Relaxed point defects in Zn2SiO4 (Pnma)

Each is one defect in a periodic cell, named by the atoms that it adds and removes. Nearby atoms may have rearranged, and its site needn't be the most stable one. Unless it was free, the lattice is the bulk crystal's, which may come from another functional.

Si in place of one O atom (O63Si17Zn32, charge -2), loosely relaxed in r2SCAN:
112
Lattice="0 -6.6566 -10.1274 0 6.6566 -10.1274 10.2791 -6.6566 0" pbc="T T T"
Si 9.241 -5.055 -18.712
Zn 6.783 -3.34 -18.509
O 1.18 -1.618 -18.414
O 8.842 -5.087 -17.134
Zn 3.549 -3.337 -16.824
Si 0.989 -1.651 -16.792
O 6.912 -2.958 -16.619
O 4.538 -1.695 -16.521
O 9.698 -8.266 -16.358
O 1.667 -3.032 -16.237
O 1.775 -0.381 -16.153
Zn 9.002 -3.318 -16.093
Si 6.108 -1.665 -16.058
Zn 8.642 -6.638 -16.042
O 3.982 -5.018 -15.927
O 6.27 -1.67 -14.429
Si 4.193 -5.025 -14.305
Zn 1.622 -3.36 -14.299
Zn 1.639 0.018 -14.239
O 8.627 -6.345 -14.107
O 8.656 -3.698 -14.143
O 5.766 -5.016 -13.875
O 3.467 -6.375 -13.74
O 3.468 -3.705 -13.673
O 3.549 0.33 -13.735
Zn 6.792 -3.359 -13.58
O 0.676 1.577 -13.646
Zn 6.761 -6.658 -13.51
Si 9.355 -5.016 -13.465
Zn 6.731 -0.018 -13.525
O 1.209 -1.711 -13.356
O 8.997 -4.987 -11.868
Zn 3.545 -6.699 -11.812
Zn 3.566 0.019 -11.805
Zn 3.493 -3.341 -11.716
Si 0.983 -1.663 -11.731
O 6.844 -9.654 -11.591
O 6.81 -7.001 -11.581
O 6.792 -2.993 -11.633
O 6.796 -0.337 -11.605
O 4.5 -1.665 -11.482
O 4.53 -8.348 -11.425
O 9.672 -8.288 -11.357
O 9.675 -1.678 -11.36
O 1.706 -7.017 -11.164
O 1.699 -0.283 -11.228
O 1.696 3.645 -11.154
O 1.676 -2.97 -11.053
Zn 8.685 -0.015 -11.079
Zn 8.735 -9.966 -11.026
Si 6.096 -8.341 -10.981
Zn 8.675 -6.669 -10.955
Zn 8.639 -3.294 -10.993
Si 6.058 -1.671 -11.02
O 4.045 -5.049 -10.919
O 4.035 1.667 -10.848
O 6.292 -8.341 -9.36
O 6.235 -1.671 -9.396
Si 4.24 -4.969 -9.294
Zn 1.595 0.134 -9.319
Zn 1.624 -6.612 -9.242
O 0.485 -5.069 -9.157
O 8.514 0.263 -9.183
Si 4.208 1.683 -9.224
Zn 1.625 3.392 -9.224
O 8.555 -10.341 -9.148
O 8.586 -6.254 -9.052
O 8.566 -3.581 -9.064
Zn 1.59 -3.326 -8.992
O 5.811 -5.02 -8.856
O 0.592 1.771 -8.949
O 3.628 -3.555 -8.804
O 5.759 1.676 -8.748
O 3.476 -6.259 -8.63
O 3.458 0.359 -8.647
O 3.479 3.022 -8.639
Si 9.314 -4.91 -8.482
Zn 6.678 -3.325 -8.452
O 0.959 -1.447 -8.511
Zn 6.717 -0.013 -8.452
Zn 6.743 -6.675 -8.445
O 9.135 -4.88 -6.862
Si 0.776 -1.612 -6.872
Zn 3.607 -6.61 -6.689
Zn 3.443 -3.337 -6.726
Zn 3.486 -0.055 -6.73
O 6.723 -6.921 -6.509
O 6.814 -3.002 -6.521
O 6.78 -0.353 -6.524
O 9.48 -8.068 -6.424
Si 1.215 -3.762 -6.448
O 4.504 -1.687 -6.382
O 1.628 -0.341 -6.184
Zn 8.576 -6.501 -5.942
Zn 8.689 -3.24 -5.929
Si 6.057 -1.681 -5.926
O 4.265 -5.003 -5.808
Zn 1.649 -3.347 -4.266
O 6.282 -1.67 -4.305
Zn 1.589 -0.074 -4.266
Si 4.288 -4.982 -4.185
O 8.584 -6.296 -4.001
O 8.654 -3.624 -4.009
O 0.64 1.625 -3.883
O 5.831 -4.981 -3.649
O 3.541 -3.669 -3.567
Si 9.358 -4.982 -3.429
Zn 6.783 -3.319 -3.385
O 1.2 -1.687 -3.251
O 9.162 -4.983 -1.814
Zn 3.549 -3.348 -1.665
Si 0.974 -1.684 -1.646

Si in place of one O atom (O63Si17Zn32, charge +3, atomic moments summing to 0.6 μB), loosely relaxed in r2SCAN:
112
Lattice="0 -6.6566 -10.1274 0 6.6566 -10.1274 10.2791 -6.6566 0" pbc="T T T"
Si 9.397 -5.037 -18.607
Zn 6.715 -3.323 -18.608
O 1.131 -1.615 -18.476
O 9.465 -5.071 -16.851
Zn 3.513 -3.282 -16.873
Si 0.843 -1.581 -16.889
O 6.795 -3.011 -16.667
O 4.527 -1.649 -16.479
O 9.574 -8.338 -16.442
O 1.389 -0.046 -16.3
Si 0.783 1.549 -16.173
O 1.753 -2.684 -16.148
Si 6.101 -1.657 -16.051
Zn 8.452 -6.844 -15.988
O 3.972 -4.931 -15.951
Zn 8.588 -3.164 -16.016
O 0.488 1.498 -14.467
O 6.322 -1.652 -14.44
Si 4.181 -4.948 -14.332
Zn 1.585 -3.323 -14.303
O 8.585 -3.682 -14.173
O 8.479 -6.366 -14.137
Zn 1.709 -0.155 -14.129
O 5.746 -4.962 -13.882
O 3.477 -6.302 -13.744
O 3.447 -3.622 -13.725
O 3.465 0.347 -13.667
Si 9.266 -5.045 -13.639
Zn 6.6 -6.661 -13.482
Zn 6.704 -3.319 -13.505
Zn 6.731 0.027 -13.498
O 1.027 -1.704 -13.342
O 9.335 -5.028 -12.023
Zn 3.578 -6.657 -11.824
Zn 3.554 -3.333 -11.799
Si 0.924 -1.708 -11.703
Zn 3.599 -0.021 -11.697
O 6.813 -9.664 -11.56
O 6.826 -6.979 -11.577
O 6.867 -3.02 -11.594
O 6.82 -0.332 -11.576
O 4.533 -8.32 -11.479
O 4.552 -1.694 -11.469
O 9.666 -1.66 -11.385
O 1.683 -6.975 -11.273
O 9.661 -8.348 -11.203
O 1.676 -3.053 -11.171
O 1.704 -0.382 -11.153
O 1.668 3.669 -11.209
Zn 8.75 -3.361 -11.05
Si 6.087 -8.317 -10.987
Zn 8.704 -6.646 -11.026
Si 6.116 -1.692 -11.004
Zn 8.682 -0.027 -10.989
Zn 8.65 -9.99 -10.932
O 4.04 -4.995 -10.896
O 3.987 1.696 -10.882
O 6.277 -8.314 -9.364
Zn 1.677 -6.697 -9.373
O 6.291 -1.69 -9.381
Si 4.251 -5.009 -9.286
Zn 1.652 -3.356 -9.274
Si 4.196 1.699 -9.26
Zn 1.599 3.337 -9.285
Zn 1.637 -0.014 -9.224
O 8.667 -6.331 -9.09
O 8.658 -3.667 -9.114
O 8.622 0.306 -8.985
O 8.655 -10.339 -8.931
O 0.678 1.656 -8.886
O 0.71 -5.043 -8.807
O 5.794 -5.012 -8.784
O 5.769 1.686 -8.826
O 3.503 -6.35 -8.699
O 3.492 -3.697 -8.657
O 3.499 0.344 -8.661
O 3.461 3.03 -8.657
Zn 6.821 -6.656 -8.491
Si 9.378 -4.991 -8.484
Zn 6.8 -3.349 -8.49
Zn 6.673 -0.004 -8.514
O 1.29 -1.745 -8.216
O 9.145 -4.972 -6.863
Zn 3.836 -6.624 -6.845
Zn 3.581 -3.336 -6.787
Zn 3.566 0.06 -6.735
Si 0.972 -1.583 -6.636
O 6.677 -0.32 -6.563
O 6.826 -6.989 -6.546
O 6.754 -2.995 -6.549
O 9.677 -8.288 -6.258
O 4.419 -1.676 -6.344
O 1.697 -0.255 -6.067
Zn 8.661 -6.59 -5.898
Zn 8.597 -3.369 -5.905
Si 6.002 -1.685 -5.936
O 3.915 -5.01 -5.81
Zn 1.927 -2.867 -4.635
O 6.235 -1.667 -4.322
Si 4.168 -4.979 -4.18
Zn 1.587 0.112 -4.118
O 8.594 -6.3 -3.974
O 8.566 -3.634 -3.973
O 5.728 -4.973 -3.753
O 0.584 1.724 -3.848
O 3.406 -3.631 -3.649
Si 9.306 -4.959 -3.365
Zn 6.714 -3.315 -3.362
O 1.158 -1.647 -3.345
O 9.137 -4.983 -1.736
Zn 3.519 -3.304 -1.684
Si 0.948 -1.671 -1.717

Si in place of one O atom (O63Si17Zn32, charge +5, atomic moments summing to 0.5 μB), loosely relaxed in r2SCAN:
112
Lattice="0 -6.6566 -10.1274 0 6.6566 -10.1274 10.2791 -6.6566 0" pbc="T T T"
Si 9.339 -4.994 -18.567
Zn 6.663 -3.4 -18.467
O 1.375 -1.659 -18.446
O 9.259 -4.994 -16.94
Zn 3.499 -3.335 -16.882
Si 0.974 -1.652 -16.867
O 6.79 -3.04 -16.571
O 4.483 -1.687 -16.598
O 9.665 -8.318 -16.509
O 1.628 -3.055 -16.264
O 1.685 -0.374 -16.159
Zn 8.713 -6.666 -16.075
Zn 8.712 -3.321 -16.074
O 4.033 -4.992 -15.999
Si 6.024 -1.693 -16.049
Si 4.259 -4.991 -14.397
Zn 1.751 -3.161 -14.39
O 6.142 -1.681 -14.413
Zn 1.536 0.006 -14.279
O 8.646 -6.344 -14.126
O 8.642 -3.646 -14.126
O 5.777 -4.992 -13.816
O 3.518 -3.665 -13.757
O 0.641 1.663 -13.817
O 3.525 -6.318 -13.75
O 3.422 0.315 -13.684
Zn 6.804 -6.673 -13.588
Zn 6.801 -3.31 -13.578
Zn 6.634 -0.019 -13.57
Si 9.324 -4.994 -13.501
O 1.132 -1.702 -13.316
Zn 4.156 -6.56 -11.969
Zn 4.092 -3.415 -11.963
Si 0.717 -4.992 -11.897
O 9.033 -4.995 -11.887
Zn 3.418 -0.028 -11.815
Si 0.839 -1.927 -11.74
O 6.711 -9.684 -11.603
O 6.639 -7.013 -11.609
O 6.655 -2.971 -11.604
O 6.709 -0.301 -11.601
O 1.263 -6.427 -11.422
O 1.27 -3.558 -11.426
O 9.581 -8.351 -11.304
O 9.582 -1.635 -11.304
O 4.39 -1.681 -11.152
O 4.39 -8.305 -11.147
Zn 8.552 -6.655 -10.996
Zn 8.561 -3.332 -10.994
Si 6.041 -8.369 -10.915
O 4.015 -4.99 -10.894
Si 6.042 -1.621 -10.917
O 1.851 -0.952 -10.9
O 3.786 1.663 -10.911
O 1.853 4.284 -10.895
Zn 8.483 -9.87 -10.818
Zn 8.482 -0.117 -10.82
Zn 3.104 -8.07 -9.381
Zn 3.136 -1.879 -9.356
O 6.284 -8.381 -9.314
Si 4.243 -4.988 -9.258
O 6.273 -1.605 -9.314
Si 4.075 1.661 -9.306
Zn 1.298 0.014 -9.198
Zn 1.311 3.302 -9.191
O 8.518 -6.36 -9.068
O 8.519 -3.628 -9.066
O 0.451 1.661 -9.072
O 8.535 -10.329 -8.987
O 8.536 0.339 -8.987
O 5.823 -4.994 -8.874
O 5.629 1.663 -8.834
O 3.605 -6.365 -8.654
O 3.614 -3.605 -8.655
O 3.357 0.274 -8.733
O 3.352 3.041 -8.73
Si 9.187 -4.994 -8.493
Zn 6.669 -6.676 -8.396
Zn 6.669 -3.31 -8.4
O 1.38 -1.671 -8.314
Zn 6.664 0.069 -8.34
O 9.101 -4.995 -6.864
Zn 3.495 -6.627 -6.681
Zn 3.494 -3.358 -6.681
Si 0.977 -1.676 -6.735
Zn 3.497 0.009 -6.75
O 6.77 -7.01 -6.484
O 6.767 -2.976 -6.486
O 4.482 -1.64 -6.471
O 9.667 -8.327 -6.38
O 6.791 -0.289 -6.444
O 1.629 -0.274 -6.129
Zn 8.655 -6.717 -6.021
Zn 8.652 -3.272 -6.026
O 1.688 -2.954 -6.026
Si 6.024 -1.636 -5.923
O 3.968 -4.992 -5.764
O 6.142 -1.648 -4.286
Zn 1.76 -0.169 -4.254
Si 4.152 -4.993 -4.146
Zn 1.536 -3.336 -4.148
O 8.575 -6.354 -4.022
O 8.574 -3.633 -4.026
O 5.718 -4.993 -3.692
O 3.422 -3.645 -3.554
Si 9.204 -4.993 -3.512
O 0.651 1.666 -3.489
Zn 6.634 -3.309 -3.444
O 1.134 -1.628 -3.186
O 9.293 -4.99 -1.755
Zn 3.42 -3.3 -1.685
Si 0.839 -1.4 -1.611

Si in place of one O atom (O63Si17Zn32, charge -1, atomic moments summing to 0.5 μB), loosely relaxed in r2SCAN:
112
Lattice="0 -6.6566 -10.1274 0 6.6566 -10.1274 10.2791 -6.6566 0" pbc="T T T"
Si 9.314 -5 -18.639
Zn 6.764 -3.338 -18.526
O 1.179 -1.6 -18.436
O 9.066 -5.006 -17.021
Zn 3.539 -3.349 -16.831
Si 0.981 -1.623 -16.814
O 6.875 -2.974 -16.618
O 4.516 -1.702 -16.509
O 9.692 -8.249 -16.371
O 1.666 -2.994 -16.248
O 1.75 -0.323 -16.198
Zn 8.643 -6.624 -16.037
Zn 8.854 -3.247 -16.034
Si 6.082 -1.669 -16.049
O 3.95 -5.044 -15.948
O 6.275 -1.674 -14.425
Si 4.172 -5.039 -14.326
Zn 1.597 -3.376 -14.324
Zn 1.642 -0.009 -14.263
O 8.58 -6.35 -14.103
O 8.645 -3.702 -14.119
O 5.744 -5.021 -13.892
O 3.448 -6.388 -13.756
O 3.541 0.315 -13.752
O 3.452 -3.71 -13.709
Zn 6.76 -3.369 -13.559
O 0.636 1.52 -13.644
Zn 6.721 -6.667 -13.498
Zn 6.724 -0.017 -13.504
Si 9.316 -5.042 -13.449
O 1.175 -1.719 -13.393
O 8.98 -4.999 -11.852
Zn 3.542 -6.707 -11.829
Zn 3.519 -3.339 -11.766
Si 0.968 -1.666 -11.769
Zn 3.572 0.009 -11.818
O 6.841 -9.663 -11.58
O 6.804 -7.006 -11.573
O 6.794 -2.991 -11.624
O 6.812 -0.326 -11.58
O 4.513 -1.665 -11.478
O 4.526 -8.352 -11.429
O 9.668 -8.302 -11.355
O 9.667 -1.665 -11.319
O 1.696 -0.295 -11.26
O 1.693 -6.994 -11.169
O 1.695 3.658 -11.152
O 1.687 -2.975 -11.114
Zn 8.721 -9.971 -10.999
Si 6.09 -8.346 -10.978
O 4.06 -5.051 -10.954
Zn 8.642 -3.297 -10.987
Si 6.07 -1.666 -11.01
Zn 8.688 0.001 -11.016
Zn 8.668 -6.684 -10.937
O 4.027 1.656 -10.856
O 6.285 -8.342 -9.356
O 6.262 -1.665 -9.387
Zn 1.594 0.144 -9.364
Zn 1.641 -6.599 -9.253
Si 4.266 -4.973 -9.335
Si 4.206 1.67 -9.232
Zn 1.628 3.394 -9.221
O 8.586 -10.318 -9.09
O 8.591 -3.587 -9.058
Zn 1.657 -3.256 -9.112
O 8.585 0.318 -9.096
O 8.598 -6.264 -9.035
O 0.588 -4.985 -9.005
O 5.828 -5.011 -8.875
O 3.648 -3.55 -8.858
O 0.607 1.763 -8.932
O 5.764 1.668 -8.765
O 3.448 0.344 -8.66
O 3.492 -6.242 -8.643
O 0.927 -1.458 -8.568
O 3.483 3.011 -8.644
Si 9.326 -4.918 -8.468
Zn 6.715 -3.325 -8.456
Zn 6.735 -0.005 -8.463
Zn 6.747 -6.674 -8.448
Si 0.686 -1.594 -6.947
O 9.144 -4.889 -6.846
Zn 3.578 -3.388 -6.822
Zn 3.614 -6.621 -6.706
Zn 3.475 -0.08 -6.748
O 9.41 -8.077 -6.469
O 6.699 -6.932 -6.512
O 6.835 -2.991 -6.529
O 6.798 -0.331 -6.53
Si 1.353 -3.667 -6.355
O 4.526 -1.694 -6.416
O 1.617 -0.446 -6.188
Zn 8.531 -6.484 -5.924
Zn 8.706 -3.236 -5.918
Si 6.077 -1.671 -5.938
O 4.274 -5.016 -5.816
O 6.272 -1.672 -4.314
Zn 1.574 -0.096 -4.268
Si 4.277 -4.99 -4.189
Zn 1.569 -3.432 -4.113
O 8.576 -6.307 -3.986
O 8.652 -3.637 -3.997
O 0.63 1.605 -3.896
O 5.814 -4.979 -3.639
O 3.504 -3.691 -3.569
Si 9.354 -4.994 -3.412
Zn 6.781 -3.318 -3.384
O 1.163 -1.698 -3.238
O 9.179 -4.986 -1.789
Zn 3.552 -3.352 -1.662
Si 0.958 -1.672 -1.627

Si in place of one Zn atom (O64Si17Zn31, charge +2), loosely relaxed in r2SCAN:
112
Lattice="0 -6.6566 -10.1274 0 6.6566 -10.1274 10.2791 -6.6566 0" pbc="T T T"
Si 9.373 -5.124 -18.627
O 1.217 -1.381 -18.536
O 9.246 -5.035 -17.013
Zn 3.61 -3.326 -16.874
Si 0.963 -1.558 -16.851
O 6.867 -3.001 -16.717
Zn 3.594 -0.009 -16.696
O 4.567 -1.65 -16.603
O 9.671 -8.286 -16.501
O 1.705 -2.921 -16.39
O 1.691 -0.25 -16.232
Zn 8.726 -3.346 -16.096
Si 6.135 -1.668 -16.116
Zn 8.66 -6.651 -16.047
O 4.01 -4.987 -15.956
O 6.28 -1.671 -14.491
Zn 1.599 -3.297 -14.418
Si 4.208 -4.969 -14.337
Zn 1.59 0.067 -14.27
O 8.616 -3.638 -14.161
O 8.644 -6.307 -14.133
O 0.646 1.734 -13.956
O 5.764 -4.987 -13.867
O 3.458 -3.626 -13.783
O 3.463 -6.29 -13.712
O 3.477 0.352 -13.736
Zn 6.751 -3.322 -13.559
Zn 6.731 -0.002 -13.566
Zn 6.771 -6.642 -13.544
Si 9.349 -4.955 -13.537
O 1.15 -1.653 -13.443
O 9.138 -4.958 -11.918
Zn 3.494 -3.308 -11.867
Zn 3.692 -6.658 -11.849
Si 0.923 -1.66 -11.823
Zn 3.55 -0.004 -11.804
Si 0.95 4.993 -11.666
O 6.828 -9.665 -11.619
O 6.801 -6.977 -11.608
O 6.795 -3.014 -11.622
O 6.767 -0.348 -11.625
O 4.483 -1.688 -11.466
O 4.526 -8.322 -11.402
O 9.64 -8.299 -11.374
O 9.67 -1.641 -11.265
O 1.616 -3.031 -11.227
O 1.682 -0.356 -11.196
Zn 8.705 -9.98 -11.052
Zn 8.604 0.007 -11.052
O 1.711 3.673 -11.123
Si 6.117 -8.332 -11.007
Zn 8.678 -6.633 -11.021
Zn 8.641 -3.314 -10.987
Si 6.05 -1.691 -11.023
O 3.911 -4.985 -10.88
O 4.013 1.663 -10.888
O 1.702 -7.028 -10.83
O 6.349 -8.353 -9.391
O 6.235 -1.708 -9.397
Si 4.111 -4.969 -9.271
Zn 1.612 -3.226 -9.32
Zn 1.604 0.013 -9.273
Si 4.235 1.671 -9.27
Si 1.673 -6.672 -9.222
Zn 1.669 3.242 -9.245
O 8.796 -10.396 -9.121
O 8.611 -6.315 -9.087
O 8.566 -3.656 -9.061
O 8.589 0.253 -9.094
O 0.724 -5.345 -8.958
O 0.615 1.681 -8.918
O 5.634 -5.074 -8.757
O 5.805 1.662 -8.832
O 3.204 -6.307 -8.719
O 3.469 0.359 -8.667
O 3.515 3.027 -8.679
O 3.374 -3.683 -8.623
Zn 6.859 -10.028 -8.514
Zn 6.772 -6.674 -8.481
Si 9.322 -4.981 -8.473
Zn 6.689 -3.376 -8.461
Zn 6.706 -0.046 -8.484
O 1.131 -1.657 -8.332
O 9.148 -4.977 -6.852
Zn 3.52 -3.286 -6.684
Si 0.939 -1.643 -6.704
Zn 3.544 0.007 -6.744
O 6.839 -6.97 -6.557
O 6.807 -2.995 -6.546
O 6.819 -0.321 -6.55
O 4.52 -1.648 -6.407
O 9.656 -8.309 -6.264
O 1.665 -2.968 -6.08
O 1.676 -0.306 -6.126
Zn 8.68 -3.301 -5.959
Si 6.085 -1.655 -5.95
Zn 8.691 -6.643 -5.934
O 4.02 -4.96 -5.815
O 6.284 -1.647 -4.329
Si 4.211 -4.962 -4.183
Zn 1.603 0.06 -4.215
Zn 1.61 -3.244 -4.137
O 8.612 -6.315 -4.007
O 8.62 -3.632 -4.024
O 0.63 1.711 -3.905
O 5.773 -4.98 -3.741
O 3.481 -3.623 -3.595
Si 9.345 -4.973 -3.436
Zn 6.753 -3.32 -3.43
O 1.261 -1.539 -3.122
O 9.183 -5.003 -1.806
Zn 3.579 -3.332 -1.671
